Relaxed structures: amorphous Al78Hf14La8 oxide

A learned potential made each cell by melting and quenching, and DFT then relaxed it at 0 K.

A cell of the glass, with its volume free (Al31Hf6La3O63), relaxed in r2SCAN+rVV10:
103
Lattice="10.6411 0 0 0 10.6411 0 0 0 10.6411" pbc="T T T"
Al 9.201 5.233 0.197
O 4.75 7.767 0.288
La 7.292 8.486 0.253
Al 2.598 3.468 0.443
O 5.569 5.471 0.373
O 0.239 7.042 0.403
O 8.024 3.889 0.512
O 1.963 5.123 0.52
Al 3.347 8.867 0.512
O 3.486 10.63 0.542
Al 8.733 0.505 0.606
O 1.475 2.168 0.754
Al 5.703 3.796 1.123
O 0.684 10.035 1.107
O 7.249 0.062 1.386
Al 0.042 8.444 1.505
O 3.93 3.543 1.572
O 9.677 1.423 1.727
O 10.024 4.861 1.733
Al 0.732 1.008 1.831
Al 0.925 5.722 1.847
Al 5.299 6.499 1.831
O 9.066 8.645 2.18
Al 3.426 0.111 2.29
O 6.626 2.656 2.263
O 3.071 8.958 2.307
Hf 8.851 3.223 2.395
O 6.518 7.588 2.441
O 5.691 4.944 2.687
O 3.778 6.458 2.787
O 0.778 7.298 2.764
Al 6.712 0.879 2.87
Al 3.67 4.643 2.982
O 4.891 0.547 3.107
O 1.96 0.806 3.098
O 1.855 4.67 3.055
Al 3.186 7.872 3.698
Hf 7.767 8.395 3.71
O 10.463 2.802 3.8
O 8.271 4.507 3.77
O 8.057 1.889 3.961
O 6.869 10.145 4.043
Hf 6.385 3.767 4.199
Al 0.999 3.947 4.411
O 4.281 3.867 4.414
Al 0.313 7.157 4.469
O 9.116 6.817 4.552
O 4.472 8.652 4.625
Al 1.83 1.171 4.833
Al 5.026 10.337 4.766
O 2.105 7.365 5.003
Al 9.414 1.949 5.169
O 0.542 5.466 5.25
O 3.49 0.781 5.328
O 5.758 2.17 5.298
O 2.06 2.862 5.327
O 0.205 0.723 5.435
Al 8.627 5.241 5.408
O 10.424 8.594 5.403
Al 3.942 2.573 5.595
O 6.817 5.083 5.685
O 7.331 8.132 5.713
O 9.42 3.622 6.047
La 5.291 6.924 6.181
Al 1.857 6.079 6.339
Al 8.961 7.902 6.335
O 5.757 10.477 6.423
O 8.43 1.104 6.523
Al 6.693 1.34 6.46
O 3.474 5.477 6.53
Al 0.109 9.933 6.499
O 8.868 6.272 7.098
O 4.23 3.064 7.288
O 9.334 9.335 7.437
O 1.538 9.95 7.498
O 1.399 4.641 7.723
O 1.395 7.192 7.655
O 4.152 8.517 7.744
Hf 10.196 3.688 7.932
Al 3.177 4.342 7.959
Al 2.434 8.556 8.038
Al 5.11 9.975 7.977
O 6.538 1.777 8.168
O 0.066 1.896 8.313
Hf 8.248 0.112 8.444
O 6.121 6.441 8.425
O 8.129 4.101 8.498
Al 7.785 5.846 8.465
O 4.096 0.58 8.647
Al 4.764 2.207 8.809
O 6.627 9.671 8.863
O 3.396 5.751 9.112
La 1.832 0.763 9.448
O 3.108 3.051 9.431
Hf 1.349 6.233 9.526
Al 7.389 2.938 9.606
O 10.396 4.914 9.578
Al 4.895 6.398 9.696
O 2.295 8.349 9.821
O 8.438 1.577 9.881
O 8.263 6.493 10.052
O 9.055 9.834 10.108
O 5.712 2.944 10.166

A cell of the glass, with its volume free (Al31Hf5La3O61), relaxed in r2SCAN+rVV10:
100
Lattice="10.6226 0 0 0 10.6226 0 0 0 10.6226" pbc="T T T"
O 0.971 4.803 0.075
O 9.488 2.58 0.171
Hf 2.881 8.123 0.202
O 9.837 10.615 0.154
Al 1.248 0.187 0.275
O 1.13 9.024 0.325
O 3.125 10.567 0.318
Al 7.098 5.101 0.361
Al 4.721 3.375 0.452
Al 6.145 8.12 0.808
O 7.8 8.838 0.8
O 3.164 3.249 1.182
O 8.605 4.969 1.232
Al 2.199 4.791 1.259
O 3.025 6.372 1.385
O 5.86 4.347 1.478
O 10.227 7.299 1.472
O 0.89 1.319 1.601
Al 9.706 1.568 1.573
O 5.729 9.945 1.785
Al 3.995 10.371 1.872
O 3.446 8.704 2.104
Al 7.46 10.044 2.069
Al 2.119 2.322 2.41
O 6.01 7.169 2.438
O 8.537 0.649 2.462
O 1.61 4.093 2.798
O 3.458 1.09 2.922
Al 8.929 4.582 2.883
Al 5.839 5.418 2.86
O 9.478 2.893 2.998
Al 0.148 7.134 3.048
Al 3.488 7.208 3.106
O 7.392 5.038 3.737
O 4.325 5.596 3.743
O 10.183 5.582 3.678
O 1.803 7.189 3.726
O 7.489 9.251 3.728
O 1.24 1.925 4
Al 6.184 8.073 3.957
O 10.391 8.518 4.058
Al 0.885 4.537 4.347
Al 10.156 2.062 4.42
O 4.514 8.254 4.368
Al 9.012 9.405 4.646
O 2.471 9.744 4.821
O 9.713 0.419 5.05
Hf 2.808 1.097 4.965
Al 1.39 8.392 5.016
O 3.863 2.858 5.133
Al 3.99 4.627 5.296
O 2.202 5.067 5.342
O 10.427 3.537 5.398
O 6.728 7.253 5.406
La 6.013 2.025 5.532
Al 7.159 5.55 5.479
O 5.77 4.538 5.744
Al 3.92 9.066 5.849
O 4.408 0.268 5.957
O 8.686 8.689 6.214
O 8.233 2.425 6.349
O 2.65 7.692 6.364
Al 0.073 0.015 6.487
O 1.401 1.16 6.521
O 0.612 9.013 6.48
O 8.528 5.367 6.561
Al 9.341 3.791 6.774
Al 6.936 8.695 6.765
O 6.932 10.546 6.81
Al 2.199 5.986 6.874
O 5.125 8.671 7.144
O 3.679 4.97 7.229
O 0.526 6.283 7.2
Al 8.175 0.972 7.381
Hf 9.379 7.176 7.641
O 9.763 0.475 7.838
O 5.759 2.616 7.808
Al 1.602 8.446 7.938
O 7.373 7.657 8.117
Al 1.984 1.058 8.172
Al 4.225 3.523 8.177
O 2.567 9.978 8.218
O 3.354 2.044 8.342
O 9.972 3.472 8.345
La 5.219 6.678 8.593
O 10.551 8.486 8.739
La 4.823 0.075 8.81
O 2.626 7.299 8.954
O 7.885 1.361 9.06
Al 6.757 2.651 9.303
O 0.947 1.256 9.504
Al 9.736 1.327 9.493
O 7.488 4.189 9.577
O 4.581 4.402 9.648
O 9.292 6.468 9.56
Hf 9.802 4.511 10.059
O 4.845 8.548 10.217
O 5.588 1.988 10.462
O 6.381 6.592 10.585
Hf 9.744 8.432 10.619

A cell of the glass, with its volume free (Al31Hf6La3O63), relaxed in r2SCAN+rVV10:
103
Lattice="10.6913 0 0 0 10.6913 0 0 0 10.6913" pbc="T T T"
Al 7.676 3.644 0.227
O 1.614 6.447 0.199
O 4.443 6.046 0.468
Al 10.553 6.737 0.494
Al 2.115 8.245 0.641
Al 2.877 5.283 0.654
O 0.255 8.484 0.723
O 2.517 10.044 0.769
O 8.197 7.432 0.95
Hf 7.048 9.253 0.926
O 0.662 3.573 1.081
Al 9.855 9.85 1.115
O 0.137 0.636 1.179
O 5.339 8.227 1.307
La 4.924 1.5 1.604
O 8.383 3.629 1.912
Al 1.721 0.348 1.96
O 2.552 1.853 1.978
O 10.077 5.975 2.04
Al 10.085 4.227 2.103
O 6.613 0.086 2.259
O 2.677 4.827 2.317
O 2.634 7.89 2.323
O 8.716 9.341 2.383
Al 1.867 3.295 2.629
Al 4.371 7.777 2.678
Hf 8.789 7.307 3.102
O 5.862 3.135 3.383
Al 7.4 3.952 3.415
O 7.38 5.7 3.407
O 0.297 3.581 3.511
O 1.94 10.242 3.522
O 4.639 6.377 3.732
O 4.723 9.134 3.685
O 4.498 0.871 3.803
Al 1.629 8.378 3.837
O 10.485 8.55 3.915
O 7.056 8.02 4.018
Hf 6.507 10.026 4.125
O 3.007 3.282 4.218
O 10.469 0.945 4.255
O 1.458 6.652 4.269
Al 4.584 2.484 4.433
Hf 2.965 5.328 4.411
Al 3.524 10.167 4.525
Al 10.155 2.613 4.715
O 8.606 3.485 4.73
Al 6.194 6.525 4.676
Al 9.837 10.015 4.715
O 9.437 6.272 5.023
O 2.77 8.656 5.231
O 8.201 10.054 5.257
Al 1.177 0.782 5.63
Al 0.388 6.413 5.674
O 2.906 0.582 5.924
Al 8.573 4.954 5.861
O 6.844 5.225 5.872
O 5.604 10.442 5.852
O 1.419 5.016 6.021
O 0.549 2.381 6.131
O 4.967 2.352 6.124
O 4.115 5.247 6.063
O 0.242 10.098 6.146
O 5.643 7.35 6.276
Al 4.487 0.681 6.856
Al 4.414 3.787 6.938
O 0.7 7.473 7.023
Al 1.111 3.728 7.14
O 9.659 4.531 7.17
La 3.224 7.736 7.28
La 6.992 8.937 7.338
Al 6.086 5.93 7.398
O 2.829 3.32 7.559
Al 0.243 9.071 7.58
O 4.363 9.794 7.899
O 7.589 6.526 8.136
O 5.546 4.255 8.183
O 9.289 9.212 8.174
O 7.262 0.49 8.426
O 1.662 9.577 8.496
O 4.476 1.534 8.596
O 4.905 6.523 8.762
O 10.181 1.089 8.887
O 0.722 3.782 8.902
Al 9.811 4.612 8.904
Al 8.868 0.025 8.965
Al 3.184 2.715 9.132
Al 6.052 1.163 9.442
Hf 3.201 10.329 9.502
O 2.167 1.501 9.815
Al 5.154 4.993 9.804
O 9.595 6.103 9.849
O 6.612 8.19 9.831
Al 7.802 6.699 9.929
O 9.139 3.394 10.015
O 3.379 8.302 9.999
Hf 0.275 2.169 10.26
O 3.648 3.944 10.279
Al 4.954 7.566 10.328
O 6.883 5.152 10.433
O 5.309 10.649 10.517
O 6.442 2.449 10.591
O 8.588 10.257 10.644

A cell of the glass, with its volume free (Al30Hf5La4O61), relaxed in r2SCAN+rVV10:
100
Lattice="10.519 0 0 0 10.519 0 0 0 10.519" pbc="T T T"
La 8.871 0.5 0.212
Al 10.343 3.894 0.217
O 3.851 8.136 0.347
Al 5.204 1.126 0.401
O 7.255 8.105 0.477
O 1.702 6.278 0.633
La 3.843 5.483 0.701
O 6.494 4.304 0.818
Al 6.806 6.252 0.809
O 9.94 9.066 0.782
Hf 1.84 1.472 0.851
O 5.324 10.02 1.126
O 8.442 6.1 1.332
Al 8.827 7.916 1.526
O 0.034 1.557 1.689
Al 3.787 9.146 1.791
O 5.219 2.079 1.881
O 0.093 4.422 1.905
O 2.676 0.053 2.083
O 2.69 2.925 2.114
O 5.611 6.519 2.147
O 7.714 1.502 2.202
Al 6.688 3.209 2.267
Al 1.229 6.707 2.252
O 2.217 8.163 2.398
Al 9.225 5.351 2.722
O 10.138 7.065 2.669
O 8.26 3.793 3.018
O 7.978 8.645 2.951
Al 1.548 3.799 3.249
Hf 9.455 2.104 3.293
Al 4.131 2.497 3.347
O 1.911 5.566 3.436
O 4.519 8.891 3.393
O 5.478 3.787 3.55
La 6.53 10.463 3.516
Al 5.265 7.338 3.634
Hf 1.872 9.621 3.836
O 0.133 10.48 4.033
O 0.23 3.196 4.202
O 8.609 6.041 4.309
O 4.728 1.139 4.394
Al 8.19 7.762 4.427
O 2.825 3.214 4.476
O 4.294 6.163 4.55
Al 2.544 6.344 4.883
O 6.446 7.62 4.935
O 8.609 1.228 4.975
Al 5.349 4.787 4.976
O 1.927 7.969 5.139
O 2.593 10.502 5.447
O 8.826 8.928 5.582
Al 9.843 10.409 5.59
Al 4.398 0.124 5.846
Al 8.545 5.192 5.829
O 6.822 4.744 6.004
Al 2.877 3.579 6.161
O 4.609 3.742 6.21
O 6.231 10.033 6.159
O 2.419 5.325 6.35
Al 8.895 2.278 6.437
O 4.128 8.912 6.419
O 9.39 3.882 6.489
Al 5.705 8.13 6.576
Al 2.335 8.984 6.725
O 10.209 1.219 6.886
O 9.227 6.423 6.877
O 0.325 9.38 7.023
Al 6.074 3.429 7.09
O 7.307 2.192 7.203
O 4.684 1.268 7.299
O 4.951 6.514 7.284
Hf 8.955 8.374 7.603
O 2.337 2.773 7.692
Al 3.27 6.253 7.699
O 7.05 7.65 7.701
Al 0.659 0.334 8.024
Hf 6.535 0.37 8.003
O 2.3 7.66 7.957
O 2.376 10.428 8.002
Al 3.316 1.333 8.358
Al 6.317 6.032 8.415
O 8.408 10.184 8.407
Al 9.473 5.807 8.52
O 5.903 4.142 8.645
Al 1.742 4.014 8.867
O 3.081 5.107 9
O 5.535 9.596 9.029
O 0.163 4.746 9.113
O 7.897 5.331 9.111
O 9.904 7.438 9.082
O 0.652 0.534 9.776
O 6.529 1.666 9.832
Al 7.229 3.632 9.822
O 5.62 6.569 9.971
O 3.61 1.391 10.099
La 1.38 8.326 10.061
O 8.864 3.034 10.311
O 1.428 3.157 10.346
Al 5.603 8.52 10.404

A cell of the glass, with its volume free (Al31Hf6La3O63), relaxed in r2SCAN+rVV10:
103
Lattice="10.6808 0 0 0 10.6808 0 0 0 10.6808" pbc="T T T"
O 3.402 8.465 0.022
O 8.243 1.517 0.129
O 9.512 3.83 0.25
Al 9.406 0.195 0.412
O 1.979 0.025 0.639
O 8.846 6.676 0.558
O 1.507 2.851 0.695
Al 10.41 7.582 0.676
La 3.951 3.669 0.872
O 2.387 5.587 0.864
O 5.706 2.116 1.335
Al 2.506 9.181 1.402
O 6.008 10.111 1.442
Al 9.008 5.015 1.534
O 0.037 5.711 1.576
Al 6.743 8.571 1.567
O 7.256 4.842 1.661
O 1.155 8.01 1.69
O 10.083 0.505 1.971
Hf 1.404 1.292 2.096
Al 6.054 0.817 2.401
Al 1.594 6.295 2.376
O 3.295 1.835 2.498
O 5.814 7.434 2.578
O 8.255 8.962 2.565
O 4.391 4.739 2.776
O 3.654 9.262 2.763
O 7.714 1.11 3.094
Hf 6.203 5.454 3.142
Al 8.907 10.55 3.138
O 9.517 4.215 3.406
O 1.514 10.26 3.386
O 1.688 4.855 3.516
O 2.898 6.886 3.463
Al 4.397 7.812 3.619
O 5.53 1.374 4.043
O 1.024 2.159 3.977
Al 0.418 3.831 4.024
O 7.906 6.298 4.01
Al 3.934 2.058 4.064
O 10.238 7.808 4.142
Al 8.504 7.927 4.109
Al 3.323 5.256 4.291
Al 7.116 2.126 4.414
O 6.96 3.854 4.358
Al 0.473 9.224 4.392
Al 3.017 9.864 4.371
Al 8.447 4.792 4.717
O 9.781 10.384 4.662
O 3.826 3.542 4.897
O 4.852 6.332 4.887
O 4.514 9 5.01
O 3.196 0.847 5.24
O 7.497 8.838 5.159
O 1.84 9.026 5.533
O 8.083 1.636 5.795
Al 1.414 2.072 5.775
O 0.464 3.669 5.787
Al 6.02 8.894 5.98
Al 9.469 0.541 6.187
O 2.918 5.34 6.248
O 8.689 4.888 6.368
Al 4.278 0.693 6.713
O 0.403 0.989 6.683
Al 4.031 3.685 6.655
Al 4.428 6.495 6.718
O 5.828 10.471 6.805
O 5.185 2.232 6.903
O 0.783 6.709 7
O 2.504 2.779 7.115
Al 1.746 8.22 7.082
Hf 1.178 4.701 7.339
O 5.63 7.748 7.255
O 5.05 4.93 7.451
Hf 6.995 1.35 7.6
O 8.62 10.584 7.63
O 3.176 7.51 7.909
Al 8.57 4.635 8.019
O 3.402 10.646 8.011
O 0.496 8.981 8.122
O 8.223 2.895 8.426
Al 10.462 7.102 8.403
O 10.118 5.318 8.598
O 8.892 7.887 8.607
Al 9.631 9.595 8.787
O 0.316 3.085 8.938
La 1.687 1.128 9.011
O 7.386 5.564 8.985
O 2.232 4.855 9.073
Al 5.751 4.91 9.067
La 5.091 9.244 9.168
O 6.237 0.698 9.316
O 10.148 0.699 9.563
Al 9.434 2.473 9.705
O 5.709 3.321 9.746
Al 7.877 7.058 9.828
Hf 2.93 6.701 9.902
O 0.719 6.968 9.945
O 4.707 5.878 10.052
Al 6.55 1.974 10.52
Hf 0.702 4.578 10.499
O 6.709 8.127 10.522
O 9.661 9.196 10.65

A cell of the glass, with its volume free (Al31Hf5La3O61), relaxed in r2SCAN+rVV10:
100
Lattice="10.4196 0 0 0 10.4196 0 0 0 10.4196" pbc="T T T"
O 9.19 7.337 0.142
Al 5.271 7.645 0.321
La 7.187 2.515 0.442
O 1.094 4.263 0.476
Al 4.166 10.261 0.486
Hf 7.941 8.953 0.733
O 2.58 9.642 0.843
Al 1.713 2.617 0.858
O 6.133 6.182 0.931
O 8.276 4.535 1.039
O 9.79 9.72 0.974
O 5.601 9.208 1.115
O 0.245 1.743 1.241
Al 2.361 7.951 1.213
O 3.893 7.122 1.454
O 4.803 1 1.609
Al 4.68 5.345 1.596
O 5.312 3.644 1.773
Al 1.104 5.406 1.865
O 1.09 7.142 2.103
O 7.617 0.149 2.169
O 2.695 2.513 2.251
Hf 9.683 0.597 2.516
O 7.919 7.821 2.51
Al 5.865 10.277 2.638
Al 4.518 2.376 2.722
Al 8.668 4.34 2.738
O 8.422 2.571 2.946
O 2.523 4.963 2.893
O 10.207 5.071 2.953
O 0.569 9.733 3.287
O 5.023 5.919 3.4
O 5.856 1.326 3.714
Al 2.173 3.303 3.827
Hf 6.637 7.138 3.831
Al 3.349 6.179 3.895
La 10.175 7.495 3.93
O 5.496 8.935 3.876
O 7.692 5.151 4.064
O 2.792 7.804 4.101
Al 7.519 1.59 4.171
O 3.836 2.837 4.371
Al 1.525 0.039 4.516
O 8.822 0.423 4.533
O 1.158 1.768 4.501
O 3.272 0.051 4.551
Al 3.957 8.853 4.866
O 1.347 4.075 5.207
O 8.106 7.845 5.174
Al 3.804 1.474 5.471
Al 7.459 4.231 5.533
O 3.296 5.606 5.58
O 7.392 2.489 5.651
O 5.78 7.048 5.846
O 0.719 9.59 5.925
O 0.136 6.336 6.05
Al 9.56 0.078 6.088
Al 1.1 2.661 6.255
O 5.896 4.305 6.349
Al 1.688 5.428 6.434
Al 4.812 5.695 6.406
O 5.104 1.142 6.518
O 3.532 8.72 6.582
O 10.058 1.651 6.83
O 2.591 1.837 6.756
O 8.765 4.228 6.75
Hf 7.224 8.043 6.926
Al 5.865 2.599 7.039
O 8.338 9.871 7.184
Al 9.468 5.744 7.259
Al 1.712 8.659 7.296
Al 8.787 2.657 7.602
O 1.198 4.036 7.626
O 2.062 6.803 7.664
O 5.932 9.374 7.705
O 8 6.509 7.849
O 7.204 1.965 8.092
O 4.462 5.752 8.081
Al 4.189 9.371 8.145
Al 7.071 0.184 8.268
O 4.565 2.906 8.34
O 2.418 10.074 8.274
Al 3.318 1.55 8.412
O 0.246 8.582 8.428
O 10.041 5.596 8.947
Al 4.885 4.414 9.137
Al 3.161 6.531 9.109
O 9.558 2.826 9.181
Al 0.439 4.023 9.24
O 4.522 0.416 9.275
O 6.623 4.332 9.38
O 4.148 8.039 9.38
Al 0.181 7.226 9.524
La 0.409 0.287 9.586
O 2.127 2.058 9.668
O 6.844 7.834 9.759
O 7.744 0.168 9.87
Hf 7.717 5.945 10.055
O 1.784 7.012 10.187
O 3.817 5.108 10.339
